Relaxed surfaces of Zr3Ge2O10 (I41/a)

Miller indices refer to the conventional cell with roughly a = 11.0 Å, c = 10.6 Å. A slab's termination, or an adsorbate's site, needn't be the most stable one. Unless it was free, the lattice is the bulk crystal's, which may come from another functional.

A (001) slab (16 Ge, 80 O and 24 Zr atoms), relaxed in r2SCAN:
120
Lattice="11.0383 0 0 0 11.0383 0 0 0 24.8497" pbc="T T F"
O 5.119 3.913 7.547
O 1.678 4.861 7.459
O 9.361 6.177 7.459
O 5.919 7.125 7.547
O 3.686 0.449 7.615
O 0.632 1.704 7.582
O 8.072 2.65 7.621
O 2.966 8.388 7.621
O 10.407 9.334 7.582
O 7.352 10.59 7.615
Ge 2.165 1.114 8.283
Ge 6.587 3.297 8.33
Zr 0 5.519 8.349
Ge 4.451 7.742 8.33
Ge 8.873 9.924 8.283
Zr 5.519 0 8.549
Zr 9.857 2.105 8.546
Zr 3.345 4.383 8.473
Zr 7.693 6.655 8.473
Zr 1.181 8.933 8.546
O 2.83 2.478 9.203
O 10.136 3.981 9.248
O 0.902 7.057 9.248
O 8.208 8.56 9.203
O 9.551 0.213 9.289
O 5.852 1.934 9.259
O 7.174 4.716 9.285
O 3.864 6.323 9.285
O 5.186 9.104 9.259
O 1.487 10.826 9.289
O 1.705 4.754 10.137
O 9.334 6.284 10.137
O 4.504 4.025 10.249
O 6.534 7.014 10.249
O 4.121 0.263 10.288
O 0.229 1.935 10.305
O 8.463 2.408 10.318
O 2.575 8.63 10.318
O 10.81 9.104 10.305
O 6.917 10.775 10.288
Ge 1.067 3.335 11.016
Ge 9.971 7.703 11.016
Zr 0 0 11.131
Zr 4.339 2.18 11.081
Zr 8.884 4.333 11.103
Zr 5.519 5.519 11.085
Zr 2.154 6.706 11.103
Zr 6.7 8.858 11.081
Ge 7.715 1.06 11.162
Ge 3.323 9.979 11.162
O 2.406 2.612 11.9
O 10.794 4.118 11.929
O 7.025 4.512 11.948
O 4.014 6.526 11.948
O 0.245 6.92 11.929
O 8.632 8.427 11.9
O 9.08 0.262 11.983
O 6.311 1.718 12.043
O 4.727 9.32 12.043
O 1.958 10.776 11.983
O 4.727 3.801 12.807
O 6.311 7.237 12.807
O 4.014 1.007 12.901
O 0.245 1.401 12.92
O 8.632 2.908 12.95
O 1.958 5.257 12.867
O 9.08 5.781 12.867
O 2.406 8.131 12.95
O 10.794 9.637 12.92
O 7.025 10.031 12.901
Zr 2.154 1.187 13.746
Ge 3.323 4.459 13.688
Zr 0 5.519 13.719
Ge 7.715 6.579 13.688
Zr 8.884 9.852 13.746
Zr 5.519 0 13.764
Ge 9.971 2.184 13.834
Zr 6.7 3.339 13.768
Zr 4.339 7.699 13.768
Ge 1.067 8.855 13.834
O 2.575 3.111 14.532
O 10.81 3.585 14.545
O 0.229 7.454 14.545
O 8.463 7.927 14.532
O 6.534 1.495 14.6
O 6.917 5.256 14.562
O 4.121 5.783 14.562
O 4.504 9.544 14.6
O 9.334 0.765 14.713
O 1.705 10.273 14.713
O 3.864 0.804 15.564
O 0.902 1.538 15.602
O 8.208 3.041 15.647
O 5.186 3.585 15.591
O 1.487 5.306 15.56
O 9.551 5.732 15.56
O 5.852 7.454 15.591
O 2.83 7.997 15.647
O 10.136 9.5 15.602
O 7.174 10.235 15.564
Zr 1.181 3.414 16.304
Zr 5.519 5.519 16.301
Zr 9.857 7.624 16.304
Zr 7.693 1.136 16.376
Zr 3.345 9.902 16.376
Zr 0 0 16.501
Ge 4.451 2.222 16.519
Ge 6.587 8.816 16.519
Ge 8.873 4.405 16.567
Ge 2.165 6.633 16.567
O 2.966 2.869 17.229
O 7.352 5.07 17.234
O 3.686 5.968 17.234
O 8.072 8.169 17.229
O 5.919 1.606 17.302
O 10.407 3.815 17.268
O 0.632 7.223 17.268
O 5.119 9.432 17.302
O 9.361 0.658 17.391
O 1.678 10.38 17.391

A (121) slab (24 Ge, 120 O and 36 Zr atoms), relaxed in r2SCAN:
180
Lattice="9.4265 0 0 0.5356 15.2743 0 0 0 29.9665" pbc="T T F"
O 9.267 1.587 7.737
O 8.418 12.458 8.366
O 1.76 3.34 8.507
O 5.049 6.167 8.592
O 1.401 14.415 8.69
Ge 9.164 13.927 8.785
Zr 1.513 1.298 8.851
O 8.505 4.25 8.893
Zr 7.912 2.203 8.981
O 5.991 3.504 8.971
O 1.379 6.207 9.022
O 7.587 0.032 9.155
O 3.603 1.713 9.292
Ge 0.826 4.559 9.293
O 7.304 7.778 9.299
O 6.879 10.497 9.518
O 1.04 10.954 9.474
Ge 4.403 3.198 9.635
Zr 6.701 5.633 9.612
O 4.49 8.783 9.695
Zr 3.592 6.831 9.773
O 2.014 8.397 9.883
O 3.485 12.451 9.868
Zr 9.481 7.753 10.031
Ge 6.214 9 10.074
O 0.178 1.965 10.213
O 3.538 4.607 10.204
Zr 8.561 11.364 10.22
O 5.695 15.075 10.282
Zr 2.665 10.265 10.403
O 2.09 0.108 10.612
O 8.509 6.144 10.598
O 9.279 13.418 10.628
O 7.162 1.778 10.896
Ge 4.986 12.514 10.912
O 6.711 12.804 10.902
Zr 1.97 13.51 10.897
O 5.438 6.57 11.005
O 8.86 9.369 11.021
O 1.008 4.474 11.097
Zr 7.494 14.827 11.195
O 4.527 10.887 11.429
Zr 3.89 0.628 11.467
O 4.706 2.748 11.462
O 7.029 4.451 11.488
O 2.946 6.464 11.802
O 1.498 11.519 11.795
O 6.312 9.03 11.897
Ge 0.472 1.743 11.989
O 2.18 2.243 12
Ge 6.438 2.887 12.031
O 4.237 13.706 12.018
O 9.009 0.245 12.215
Zr 2.886 4.254 12.244
O 0.448 7.38 12.248
O 2.926 9.188 12.299
Zr 8.94 5.191 12.373
O 5.794 0.571 12.559
O 8.161 11.154 12.672
O 8.941 3.009 12.769
Ge 5.567 6.486 12.763
Ge 2.135 7.687 12.79
Zr 8.192 8.984 13.009
O 1.961 13.835 12.965
O 4.716 4.956 13.128
O 7.288 6.738 13.105
Zr 4.792 9.928 13.279
O 7.85 13.872 13.373
Ge 1.365 11.231 13.532
O 1.473 5.095 13.558
O 5.559 11.937 13.562
O 3.558 0.415 13.724
O 4.757 7.745 13.696
O 6.464 2.911 13.778
O 0.657 9.651 13.81
Ge 7.296 12.225 13.771
O 3.093 11.394 13.899
Zr 3.82 13.35 14.113
O 0.899 1.319 14.213
O 3.281 3.155 14.158
Zr 9.891 14.547 14.164
O 8.486 4.828 14.355
O 6.696 9.716 14.401
Zr 5.91 0.369 14.534
O 2.265 7.588 14.539
Ge 2.599 1.578 14.629
O 0.474 12.379 14.554
O 7.871 0.814 14.685
O 8.666 7.928 14.823
Zr 8.572 2.741 14.883
Zr 5.032 3.922 15.083
O 5.474 14.009 15.143
Ge 1.579 5.084 15.337
O 5.733 5.849 15.282
Zr 7.694 6.294 15.433
O 4.239 9.558 15.413
O 2.449 14.349 15.427
O 5.118 1.835 15.612
O 7.443 12.221 15.565
O 0.897 3.508 15.809
O 3.279 5.344 15.753
Zr 4.248 7.39 15.802
Zr 0.893 8.587 15.854
O 1.62 10.543 16.068
O 7.141 3.751 16.189
O 0.62 6.248 16.242
Ge 6.844 9.712 16.196
O 4.057 12.286 16.157
O 9.382 14.192 16.271
O 2.704 1.567 16.408
O 8.581 10 16.405
Ge 3.349 10.706 16.434
O 6.29 8.065 16.593
Zr 9.348 12.009 16.688
O 8.888 1.707 16.839
O 6.852 15.199 16.862
O 2.752 8.102 17.001
Zr 5.948 12.953 16.958
Ge 8.038 0.176 17.204
O 4.664 3.654 17.198
Ge 2.579 14.25 17.176
O 5.978 10.783 17.294
O 7.811 6.092 17.407
Zr 4.665 1.472 17.593
Zr 1.292 2.409 17.723
O 1.788 12.749 17.667
O 4.265 14.557 17.718
O 4.595 6.418 17.752
Ge 7.167 3.776 17.936
O 0.476 8.231 17.948
O 1.997 4.42 17.966
Ge 3.706 4.92 17.977
O 7.828 12.907 18.069
O 1.232 0.198 18.165
O 3.216 10.418 18.171
O 6.575 2.211 18.478
O 8.898 3.914 18.505
Zr 0.287 6.034 18.5
O 9.613 11.05 18.537
Zr 6.646 7.11 18.772
O 3.17 2.188 18.87
O 5.28 12.568 18.945
O 8.166 0.093 18.961
O 6.442 4.885 19.07
Zr 2.744 8.427 19.069
O 7.429 9.133 19.064
Ge 9.154 9.423 19.054
O 4.861 8.519 19.339
O 5.096 0.519 19.368
O 2.088 6.555 19.354
Zr 2.048 11.672 19.563
O 8.444 6.862 19.684
Zr 5.579 10.573 19.747
O 0.639 2.055 19.763
O 4 4.697 19.754
Ge 7.925 12.937 19.893
Zr 4.659 14.184 19.935
O 1.228 9.486 20.098
O 2.699 13.54 20.084
Zr 1.122 15.106 20.193
Ge 9.201 3.464 20.331
O 9.65 13.154 20.271
Zr 6.903 1.029 20.354
O 7.261 11.44 20.449
O 3.673 10.983 20.493
Ge 3.351 2.103 20.673
O 0.575 4.949 20.675
O 6.836 14.159 20.667
O 6.017 6.631 20.812
O 2.799 0.456 20.945
O 7.613 3.159 20.995
Zr 5.693 4.459 20.986
O 5.099 2.413 21.074
Zr 2.665 5.365 21.116
Ge 4.976 8.01 21.182
O 3.312 7.522 21.277
O 8.555 0.496 21.374
O 2.418 3.322 21.46
O 5.721 9.479 21.6
O 4.337 5.076 22.23
